Relaxed structures: F-43m InP(110) on I4/mmm XeF2(101)

2 cells of InP(110) on 3 of XeF2(101), with [1-12] along [1-3-1]; the film is strained by +4.8% and −2.2% in the plane and −1.5% along its normal. The learned potential PET-MAD placed the film on the substrate, for up to three pairs of terminations. DFT then relaxed up to 6 Å on each side of the interface, with the rest of the substrate held and the rest of the film rigid, and the same atoms of each slab alone.

The interface (36 F, 22 In, 22 P and 18 Xe atoms), relaxed in r2SCAN+rVV10:
98
Lattice="6.169 4.0714 0 -6.169 4.0714 0 0 0 57.6" pbc="T T F"
F -2.081 3.409 7.283
F 2.031 3.409 7.283
F -0.025 7.48 7.283
Xe -2.077 1.685 8.34
Xe 2.036 1.685 8.34
Xe -0.021 5.757 8.34
F -4.128 4.013 9.382
F -0.015 4.013 9.382
F 4.097 4.013 9.382
F -0.006 1.534 10.898
F -2.062 5.605 10.898
F 2.05 5.605 10.898
Xe -2.061 3.882 11.969
Xe 2.052 3.882 11.969
Xe -0.005 7.954 11.969
F -2.056 2.16 13.033
F 2.056 2.16 13.033
F 0 6.231 13.033
F -4.113 3.657 14.54
F 0 3.657 14.54
F 4.113 3.657 14.54
Xe 0 1.911 15.561
Xe -2.056 5.983 15.561
Xe 2.056 5.983 15.561
F 0 0.166 16.583
F -2.056 4.237 16.583
F 2.056 4.237 16.583
F -2.056 1.663 18.089
F 2.056 1.663 18.089
F 0 5.734 18.089
Xe -4.113 3.989 19.111
Xe 0 3.989 19.111
Xe 4.113 3.989 19.111
F 0 2.243 20.132
F -2.056 6.314 20.132
F 2.056 6.314 20.132
F -2.056 3.74 21.639
F 2.056 3.74 21.639
F 0 7.811 21.639
Xe -2.051 1.987 22.647
Xe 2.097 1.968 22.59
Xe 0.043 6.048 22.623
F -4.054 4.252 23.498
F 0.097 4.3 23.619
F 4.128 4.282 23.581
F -2.032 5.48 25.03
F 1.591 6.723 25.766
F -1.116 1.533 25.94
Xe -5.927 4.117 25.916
Xe 2.379 3.598 26.463
Xe -1.306 4.392 26.517
F -0.45 3.221 28.022
F 0.389 6.361 28.359
F 0.781 0.979 29.464
P 3.76 4.797 29.712
In -0.439 7.277 29.928
In -0.671 2.496 30.12
P -1.681 4.906 30.449
In 2.603 4.832 31.93
In -3.677 4.85 31.947
P 0.998 6.846 32.043
P 0.986 2.836 32.086
In -0.563 2.799 34.096
P -2.096 4.841 34.086
P 4.061 4.831 34.071
In -0.543 6.876 34.065
P 0.989 2.794 36.127
In -3.631 4.829 36.128
In 2.537 4.829 36.128
P 0.99 6.865 36.127
In -0.547 2.793 38.178
P -2.095 4.83 38.177
P 4.074 4.83 38.177
In -0.547 6.865 38.178
P 0.989 2.794 40.227
In -3.631 4.829 40.228
In 2.537 4.829 40.228
P 0.99 6.865 40.227
In -0.547 2.793 42.278
P -2.095 4.83 42.277
P 4.074 4.83 42.277
In -0.547 6.865 42.278
P 0.989 2.794 44.328
In -3.631 4.829 44.328
In 2.537 4.829 44.328
P 0.99 6.865 44.328
In -0.567 2.798 46.338
In -0.567 6.869 46.338
P -2.123 4.833 46.399
P 4.046 4.833 46.399
P 0.987 2.797 48.407
P 0.987 6.869 48.407
In -3.645 4.833 48.504
In 2.524 4.833 48.504
In -0.964 2.798 49.993
In -0.964 6.87 49.993
P -2.239 4.833 50.665
P 3.93 4.833 50.665

The strained slab of F-43m InP(110) alone (22 In and 22 P atoms), relaxed in r2SCAN+rVV10:
44
Lattice="6.169 4.0714 0 -6.169 4.0714 0 0 0 34.56" pbc="T T F"
P -1.747 4.757 6.829
P 4.422 4.756 6.829
In -0.467 2.721 7.508
In -0.466 6.792 7.508
In -3.131 4.756 8.989
In 3.038 4.756 8.989
P 1.494 2.72 9.096
P 1.494 6.791 9.096
P -1.62 4.755 11.107
P 4.548 4.755 11.107
In -0.061 2.72 11.159
In -0.061 6.791 11.159
P 1.493 2.718 13.179
In -3.128 4.753 13.18
In 3.041 4.753 13.18
P 1.493 6.79 13.179
In -0.043 2.717 15.23
P -1.591 4.754 15.229
P 4.578 4.754 15.229
In -0.043 6.789 15.23
P 1.493 2.718 17.28
In -3.128 4.753 17.28
In 3.041 4.753 17.28
P 1.493 6.79 17.28
In -0.043 2.717 19.33
P -1.591 4.754 19.33
P 4.578 4.754 19.33
In -0.043 6.789 19.33
P 1.493 2.718 21.38
In -3.128 4.753 21.38
In 3.041 4.753 21.38
P 1.493 6.79 21.38
In -0.063 2.722 23.39
In -0.063 6.793 23.39
P -1.62 4.757 23.451
P 4.549 4.757 23.451
P 1.491 2.721 25.459
P 1.491 6.793 25.459
In -3.141 4.757 25.556
In 3.028 4.757 25.556
In -0.461 2.723 27.045
In -0.461 6.794 27.045
P -1.736 4.757 27.717
P 4.433 4.757 27.717
